Relaxed structures: Pnma MoGe2(001) on Pm-3m RuAl(100)

5 cells of MoGe2(001) on 12 of RuAl(100), with [120] along [013]; the film is strained by +1.2% and −3.8% in the plane and +0.7% along its normal. The learned potential PET-MAD placed the film on the substrate, for up to three pairs of terminations. DFT then relaxed up to 6 Å on each side of the interface, with the rest of the substrate held and the rest of the film rigid, and the same atoms of each slab alone.

The interface (48 Al, 60 Ge, 30 Mo and 48 Ru atoms), relaxed in r2SCAN+rVV10:
186
Lattice="2.9786 8.9359 0 -11.9146 0 0 0 0 38.4" pbc="T T F"
Al -10.424 1.49 7.243
Al -7.446 1.49 7.243
Al -4.467 1.49 7.243
Al -1.488 1.49 7.243
Al -7.446 4.469 7.243
Al -4.467 4.469 7.243
Al -1.488 4.469 7.243
Al 1.49 4.469 7.243
Al -7.446 7.448 7.243
Al -4.467 7.448 7.243
Al -1.488 7.448 7.243
Al 1.49 7.448 7.243
Ru -8.935 2.977 8.509
Ru -5.957 2.977 8.509
Ru -2.978 2.977 8.509
Ru 0.001 2.977 8.509
Ru -8.935 5.956 8.509
Ru -5.957 5.956 8.509
Ru -2.978 5.956 8.509
Ru 0.001 5.956 8.509
Ru -5.957 8.934 8.509
Ru -2.978 8.934 8.509
Ru 0.001 8.934 8.509
Ru 2.979 8.934 8.509
Al -10.424 1.489 10.067
Al -7.445 1.489 10.067
Al -4.467 1.489 10.067
Al -1.488 1.489 10.067
Al -10.424 4.468 10.067
Al -7.445 4.468 10.067
Al -4.467 4.468 10.067
Al -1.488 4.468 10.067
Al -7.445 7.446 10.067
Al -4.467 7.446 10.067
Al -1.488 7.446 10.067
Al 1.49 7.446 10.067
Ru -8.936 0 11.516
Ru -5.957 0 11.516
Ru -2.978 0 11.516
Ru 0 0 11.516
Ru -8.936 2.978 11.516
Ru -5.957 2.978 11.516
Ru -2.978 2.978 11.516
Ru 0 2.978 11.516
Ru -8.936 5.957 11.516
Ru -5.957 5.957 11.516
Ru -2.978 5.957 11.516
Ru 0 5.957 11.516
Al -10.418 1.485 13.003
Al -7.452 1.489 13.006
Al -4.473 1.496 13.002
Al -1.49 1.491 12.999
Al -10.421 4.471 13.001
Al -7.447 4.471 13.003
Al -4.473 4.473 13.008
Al -1.488 4.47 13.002
Al -7.447 7.443 13.006
Al -4.475 7.439 12.999
Al -1.487 7.436 12.995
Al 1.491 7.441 13.001
Ru -2.993 0.003 14.489
Ru -8.94 2.99 14.519
Ru -5.973 2.987 14.503
Ru -2.974 2.987 14.501
Ru 0.015 2.972 14.503
Ru -8.925 5.95 14.523
Ru -5.97 5.96 14.526
Ru -2.987 5.968 14.515
Ru 0.009 5.953 14.5
Ru -5.951 8.92 14.505
Ru -2.976 8.916 14.499
Ru 2.97 8.93 14.495
Al -10.413 1.426 15.922
Al -7.452 1.469 15.907
Al -4.47 1.526 15.913
Al -1.513 1.479 15.94
Al -4.478 4.474 15.93
Al -1.478 4.47 15.903
Al 1.478 7.446 15.913
Al -10.393 4.507 15.984
Al -7.466 4.474 16.009
Al -4.482 7.444 15.983
Al -1.477 7.409 15.957
Al -7.454 7.457 15.974
Ru 0.027 2.916 17.41
Ru -3.049 0.06 17.472
Ru -8.952 2.97 17.506
Ru -5.944 2.97 17.5
Ru -5.997 5.966 17.518
Ru -2.96 5.951 17.541
Ru 0.056 5.969 17.505
Ru -2.968 8.907 17.452
Ru 2.898 8.911 17.479
Ru -2.972 3.014 17.56
Ru -8.966 5.992 17.632
Ru -5.972 8.918 17.582
Ge -7.381 1.512 18.713
Ge -1.281 4.492 18.724
Ge 1.268 7.576 18.844
Ge -10.657 1.344 18.936
Ge -4.696 4.502 18.906
Ge -4.321 1.419 19.044
Mo -1.454 1.553 19.113
Mo -7.505 4.531 19.148
Mo -1.587 7.544 19.144
Mo -10.385 4.101 19.218
Mo -4.285 7.367 19.192
Ge -6.892 7.347 19.324
Mo -8.934 8.068 20.543
Mo -8.827 0.741 20.584
Mo -5.926 2.705 20.56
Mo -2.868 4.576 20.573
Mo 0.108 6.07 20.633
Ge -6.289 0.03 21.004
Ge -0.542 3.502 21.081
Ge -9.243 5.459 21.065
Ge -1.303 1.129 21.637
Ge -9.989 2.921 21.646
Ge -4.256 6.568 21.649
Ge -6.936 4.808 21.696
Ge -1.011 8.287 21.682
Ge -10.743 0.517 22.37
Ge -7.675 2.365 22.402
Ge -4.633 4.029 22.385
Ge -1.817 5.966 22.421
Ge 1.273 7.641 22.446
Ge -5.297 1.619 23.189
Ge -2.324 3.396 23.23
Ge 0.621 5.192 23.244
Ge -8.229 6.97 23.197
Ge -5.346 8.753 23.157
Mo -2.891 0.764 23.587
Mo 0.105 2.588 23.559
Mo -8.843 4.373 23.579
Mo -5.845 6.124 23.601
Mo -2.88 7.975 23.587
Mo -7.343 1.692 24.907
Mo -4.364 3.48 24.907
Mo -1.385 5.267 24.907
Mo 1.593 7.054 24.907
Mo -7.343 8.841 24.907
Ge -0.838 0.705 25.24
Ge -9.774 2.492 25.24
Ge -6.795 4.279 25.24
Ge -3.816 6.066 25.24
Ge -0.838 7.854 25.24
Ge -3.204 1.414 26.053
Ge -0.225 3.201 26.053
Ge -9.161 4.988 26.053
Ge -6.182 6.776 26.053
Ge -3.204 8.563 26.053
Ge -8.507 0.206 26.734
Ge -5.528 1.993 26.734
Ge -2.55 3.78 26.734
Ge 0.429 5.568 26.734
Ge -8.507 7.355 26.734
Ge -10.872 0.902 27.578
Ge -7.894 2.689 27.578
Ge -4.915 4.476 27.578
Ge -1.936 6.263 27.578
Ge 1.042 8.05 27.578
Mo -1.388 1.71 27.891
Mo -10.324 3.497 27.891
Mo -7.345 5.284 27.891
Mo -4.366 7.072 27.891
Mo -1.388 8.859 27.891
Mo -8.851 0.844 29.19
Mo -5.872 2.631 29.19
Mo -2.894 4.418 29.19
Mo 0.085 6.206 29.19
Mo -8.851 7.993 29.19
Ge -6.424 0.06 29.467
Ge -3.446 1.847 29.467
Ge -0.467 3.634 29.467
Ge -9.403 5.421 29.467
Ge -6.424 7.208 29.467
Ge -1.076 1.095 30.48
Ge -10.012 2.883 30.48
Ge -7.033 4.67 30.48
Ge -4.054 6.457 30.48
Ge -1.076 8.244 30.48
Ge -10.587 0.426 31.205
Ge -7.608 2.213 31.205
Ge -4.63 4 31.205
Ge -1.651 5.787 31.205
Ge 1.327 7.575 31.205

The strained slab of Pnma MoGe2(001) alone (60 Ge and 30 Mo atoms), relaxed in r2SCAN+rVV10:
90
Lattice="2.9786 8.9359 0 -11.9146 0 0 0 0 25.92" pbc="T T F"
Ge -0.895 4.448 6.676
Ge -10.98 1.044 7.147
Ge -8.035 2.782 7.092
Ge -4.978 4.553 7.093
Mo -1.728 6.921 7.216
Ge 0.592 8.4 7.231
Mo -1.382 1.864 7.441
Mo -7.365 5.169 7.368
Mo -4.247 6.92 7.38
Mo -10.425 3.484 7.457
Ge -6.703 7.57 7.504
Ge -6.174 0.226 7.929
Mo -8.787 0.817 8.545
Mo -2.859 4.54 8.513
Mo -5.888 2.687 8.584
Mo -9.015 7.959 8.554
Mo 0.046 6.07 8.717
Ge -3.462 1.852 8.911
Ge -9.38 5.354 8.954
Ge -0.477 3.555 9.213
Ge -1.3 8.282 9.665
Ge -1.084 1.067 9.812
Ge -9.966 2.824 9.821
Ge -6.988 4.857 9.781
Ge -4.286 6.774 9.808
Ge -10.634 0.407 10.411
Ge -7.611 2.337 10.436
Ge -4.65 4.17 10.442
Ge -1.855 5.912 10.475
Ge 1.135 7.648 10.472
Ge -5.324 1.615 11.247
Ge -8.305 6.949 11.225
Ge -5.29 8.76 11.219
Ge -2.347 3.376 11.336
Ge 0.608 5.17 11.315
Mo -2.909 0.802 11.598
Mo 0.099 2.553 11.638
Mo -8.857 4.365 11.621
Mo -5.868 6.122 11.697
Mo -2.867 7.944 11.686
Mo -7.359 1.685 12.966
Mo -4.38 3.472 12.966
Mo -1.401 5.259 12.966
Mo 1.577 7.046 12.966
Mo -7.359 8.833 12.966
Ge -0.854 0.697 13.3
Ge -9.79 2.484 13.3
Ge -6.811 4.271 13.3
Ge -3.832 6.059 13.3
Ge -0.854 7.846 13.3
Ge -3.22 1.406 14.112
Ge -0.241 3.193 14.112
Ge -9.177 4.981 14.112
Ge -6.198 6.768 14.112
Ge -3.22 8.555 14.112
Ge -8.523 0.198 14.793
Ge -5.544 1.985 14.793
Ge -2.566 3.773 14.793
Ge 0.413 5.56 14.793
Ge -8.523 7.347 14.793
Ge -10.888 0.894 15.637
Ge -7.91 2.681 15.637
Ge -4.931 4.468 15.637
Ge -1.952 6.255 15.637
Ge 1.026 8.043 15.637
Mo -1.404 1.702 15.95
Mo -10.34 3.489 15.95
Mo -7.361 5.277 15.95
Mo -4.382 7.064 15.95
Mo -1.404 8.851 15.95
Mo -8.867 0.836 17.249
Mo -5.888 2.623 17.249
Mo -2.91 4.41 17.249
Mo 0.069 6.198 17.249
Mo -8.867 7.985 17.249
Ge -6.44 0.052 17.526
Ge -3.462 1.839 17.526
Ge -0.483 3.626 17.526
Ge -9.419 5.413 17.526
Ge -6.44 7.2 17.526
Ge -1.092 1.088 18.539
Ge -10.028 2.875 18.539
Ge -7.049 4.662 18.539
Ge -4.07 6.449 18.539
Ge -1.092 8.236 18.539
Ge -10.603 0.418 19.264
Ge -7.625 2.205 19.264
Ge -4.646 3.993 19.264
Ge -1.667 5.78 19.264
Ge 1.311 7.567 19.264

The interface (48 Al, 60 Ge, 30 Mo and 48 Ru atoms), relaxed in r2SCAN+rVV10:
186
Lattice="2.9786 8.9359 0 -11.9146 0 0 0 0 38.4" pbc="T T F"
Al -10.424 1.49 7.483
Al -7.446 1.49 7.483
Al -4.467 1.49 7.483
Al -1.488 1.49 7.483
Al -7.446 4.469 7.483
Al -4.467 4.469 7.483
Al -1.488 4.469 7.483
Al 1.49 4.469 7.483
Al -7.446 7.448 7.483
Al -4.467 7.448 7.483
Al -1.488 7.448 7.483
Al 1.49 7.448 7.483
Ru -8.935 2.977 8.749
Ru -5.957 2.977 8.749
Ru -2.978 2.977 8.749
Ru 0.001 2.977 8.749
Ru -8.935 5.956 8.749
Ru -5.957 5.956 8.749
Ru -2.978 5.956 8.749
Ru 0.001 5.956 8.749
Ru -5.957 8.934 8.749
Ru -2.978 8.934 8.749
Ru 0.001 8.934 8.749
Ru 2.979 8.934 8.749
Al -10.424 1.489 10.307
Al -7.445 1.489 10.307
Al -4.467 1.489 10.307
Al -1.488 1.489 10.307
Al -10.424 4.468 10.307
Al -7.445 4.468 10.307
Al -4.467 4.468 10.307
Al -1.488 4.468 10.307
Al -7.445 7.446 10.307
Al -4.467 7.446 10.307
Al -1.488 7.446 10.307
Al 1.49 7.446 10.307
Ru -8.936 0 11.756
Ru -5.957 0 11.756
Ru -2.978 0 11.756
Ru 0 0 11.756
Ru -8.936 2.978 11.756
Ru -5.957 2.978 11.756
Ru -2.978 2.978 11.756
Ru 0 2.978 11.756
Ru -8.936 5.957 11.756
Ru -5.957 5.957 11.756
Ru -2.978 5.957 11.756
Ru 0 5.957 11.756
Al -10.433 1.495 13.242
Al -4.456 1.484 13.241
Al -7.458 4.447 13.241
Al -10.423 4.458 13.249
Al -4.466 4.47 13.229
Al -1.481 4.463 13.243
Al -7.45 7.444 13.242
Al -1.494 7.441 13.243
Al 1.496 7.448 13.241
Al -4.469 7.452 13.242
Al -7.438 1.492 13.252
Al -1.503 1.49 13.253
Ru -11.909 0.003 14.742
Ru -8.957 0.013 14.729
Ru -5.944 0 14.72
Ru -2.999 2.997 14.741
Ru -0.009 2.975 14.736
Ru -8.939 5.944 14.729
Ru -5.969 5.938 14.71
Ru -2.979 5.934 14.736
Ru 0.012 5.968 14.746
Ru -0.008 8.912 14.746
Ru -8.941 2.951 14.769
Ru -5.912 2.989 14.761
Al -4.496 7.421 16.083
Al -1.519 1.438 16.163
Al -4.429 1.464 16.237
Al -7.384 1.556 16.163
Al -7.43 4.409 16.162
Al 1.482 4.443 16.181
Al -1.447 4.549 16.187
Al -1.521 7.412 16.225
Al -7.481 7.452 16.199
Al 1.529 7.454 16.18
Al -10.504 1.506 16.254
Al -4.503 4.54 16.282
Ru -8.925 0.114 17.613
Ru -2.91 3.136 17.614
Ru -8.981 5.839 17.646
Ru -3.1 8.87 17.584
Ru -0.065 2.991 17.686
Ru -5.987 6.074 17.657
Ru 0.028 8.862 17.786
Ru 0.009 6.08 17.87
Ru -8.974 8.777 17.925
Ru -8.912 2.856 18.011
Ru -5.876 2.88 17.952
Ru -2.953 5.97 17.963
Ge -7.338 4.639 18.835
Ge -1.538 1.593 18.893
Ge 1.322 4.349 19.003
Ge -4.601 7.486 18.962
Ge -4.688 0.817 19.157
Ge -7.324 1.308 19.323
Ge -1.357 4.563 19.298
Ge 1.83 6.994 19.407
Ge -7.185 7.997 19.408
Ge -4.027 3.11 19.695
Ge -0.549 7.224 20.243
Ge -9.509 1.943 20.462
Ge -3.501 5.557 20.545
Ge -0.452 0.183 20.626
Ge -6.396 3.586 20.726
Mo -0.013 2.756 20.769
Mo -8.891 4.474 20.79
Mo -5.96 6.237 20.811
Mo -2.941 8.066 20.758
Mo -2.961 0.902 20.889
Mo -1.434 5.343 22.03
Mo 1.537 7.158 22.038
Mo -7.419 1.73 22.066
Mo -7.353 8.93 22.071
Mo -4.358 3.574 22.153
Ge 0.986 4.568 22.439
Ge -4.953 8.076 22.45
Ge -4.979 0.96 22.521
Ge -1.955 2.745 22.5
Ge -7.957 6.327 22.459
Ge 0.408 2.068 23.249
Ge -2.577 7.414 23.243
Ge -2.584 0.245 23.289
Ge -8.561 3.837 23.256
Ge -5.566 5.636 23.28
Ge -9.202 1.475 23.926
Ge -6.24 3.268 23.942
Ge -3.224 5.078 23.937
Ge -0.263 6.83 23.902
Ge 2.727 8.632 23.916
Ge -6.833 0.783 24.756
Ge -3.855 2.57 24.756
Ge -0.876 4.357 24.756
Ge -9.812 6.144 24.756
Ge -6.833 7.932 24.756
Mo -1.425 1.77 25.087
Mo -10.361 3.557 25.087
Mo -7.382 5.344 25.087
Mo -4.404 7.132 25.087
Mo -1.425 8.919 25.087
Mo -8.883 0.881 26.384
Mo -5.904 2.669 26.384
Mo -2.925 4.456 26.384
Mo 0.053 6.243 26.384
Mo -8.883 8.03 26.384
Ge -11.314 1.707 26.834
Ge -8.335 3.494 26.834
Ge -5.357 5.281 26.834
Ge -2.378 7.069 26.834
Ge 0.601 8.856 26.834
Ge -4.766 0.65 27.592
Ge -1.787 2.437 27.592
Ge 1.191 4.225 27.592
Ge -7.745 6.012 27.592
Ge -4.766 7.799 27.592
Ge -7.133 1.286 28.28
Ge -4.154 3.073 28.28
Ge -1.175 4.861 28.28
Ge 1.803 6.648 28.28
Ge -7.133 8.435 28.28
Mo -2.946 0.944 29.428
Mo 0.033 2.732 29.428
Mo -8.903 4.519 29.428
Mo -5.925 6.306 29.428
Mo -2.946 8.093 29.428
Ge -0.548 0.182 29.618
Ge -9.483 1.969 29.618
Ge -6.505 3.756 29.618
Ge -3.526 5.543 29.618
Ge -0.548 7.331 29.618
Mo -7.304 1.624 30.733
Mo -4.325 3.412 30.733
Mo -1.346 5.199 30.733
Mo 1.632 6.986 30.733
Mo -7.304 8.773 30.733
Ge -4.95 1.012 30.965
Ge -1.972 2.8 30.965
Ge 1.007 4.587 30.965
Ge -7.929 6.374 30.965
Ge -4.95 8.161 30.965

The strained slab of Pnma MoGe2(001) alone (60 Ge and 30 Mo atoms), relaxed in r2SCAN+rVV10:
90
Lattice="2.9786 8.9359 0 -11.9146 0 0 0 0 25.6" pbc="T T F"
Ge -4.613 0.259 6.573
Ge -1.633 2.045 6.574
Ge -10.57 3.834 6.572
Ge -7.59 5.617 6.574
Ge -4.613 7.408 6.573
Ge -7.048 0.883 7.422
Ge -4.068 2.67 7.422
Ge -1.09 4.457 7.422
Ge 1.89 6.244 7.422
Ge -7.048 8.03 7.421
Ge -0.591 0.232 8.463
Ge -9.527 2.019 8.463
Ge -6.548 3.806 8.463
Ge -3.569 5.593 8.463
Ge -0.591 7.381 8.463
Mo -2.98 0.903 8.811
Mo -0.001 2.69 8.811
Mo -8.937 4.477 8.811
Mo -5.959 6.264 8.811
Mo -2.981 8.052 8.811
Mo -7.41 1.754 9.944
Mo -4.431 3.541 9.943
Mo -1.453 5.328 9.943
Mo 1.526 7.116 9.943
Mo -7.41 8.903 9.943
Ge -4.993 0.954 10.432
Ge -2.014 2.741 10.432
Ge 0.964 4.528 10.432
Ge -7.972 6.315 10.432
Ge -4.993 8.102 10.432
Ge -2.602 0.241 11.214
Ge 0.377 2.029 11.214
Ge -8.559 3.816 11.214
Ge -5.58 5.603 11.214
Ge -2.602 7.39 11.214
Ge -9.213 1.455 11.832
Ge -6.234 3.242 11.832
Ge -3.256 5.029 11.832
Ge -0.277 6.817 11.832
Ge 2.701 8.604 11.832
Ge -6.856 0.767 12.688
Ge -3.877 2.554 12.688
Ge -0.898 4.341 12.688
Ge -9.834 6.128 12.688
Ge -6.856 7.915 12.688
Mo -1.447 1.754 13.019
Mo -10.383 3.541 13.019
Mo -7.404 5.328 13.019
Mo -4.426 7.115 13.019
Mo -1.447 8.902 13.019
Mo -8.905 0.865 14.316
Mo -5.926 2.652 14.316
Mo -2.947 4.439 14.316
Mo 0.031 6.227 14.316
Mo -8.905 8.014 14.316
Ge -11.336 1.691 14.765
Ge -8.357 3.478 14.765
Ge -5.379 5.265 14.765
Ge -2.4 7.052 14.765
Ge 0.579 8.839 14.765
Ge -4.788 0.634 15.524
Ge -1.809 2.421 15.524
Ge 1.169 4.208 15.524
Ge -7.767 5.995 15.524
Ge -4.788 7.783 15.524
Ge -7.155 1.27 16.212
Ge -4.176 3.057 16.212
Ge -1.198 4.844 16.212
Ge 1.781 6.631 16.212
Ge -7.155 8.419 16.212
Mo -2.968 0.928 17.359
Mo 0.011 2.715 17.359
Mo -8.925 4.502 17.359
Mo -5.947 6.29 17.359
Mo -2.968 8.077 17.359
Ge -0.57 0.166 17.55
Ge -9.506 1.953 17.55
Ge -6.527 3.74 17.55
Ge -3.548 5.527 17.55
Ge -0.57 7.314 17.55
Mo -7.326 1.608 18.664
Mo -4.347 3.395 18.664
Mo -1.368 5.183 18.664
Mo 1.61 6.97 18.664
Mo -7.326 8.757 18.664
Ge -4.972 0.996 18.896
Ge -1.994 2.783 18.896
Ge 0.985 4.57 18.896
Ge -7.951 6.358 18.896
Ge -4.972 8.145 18.896
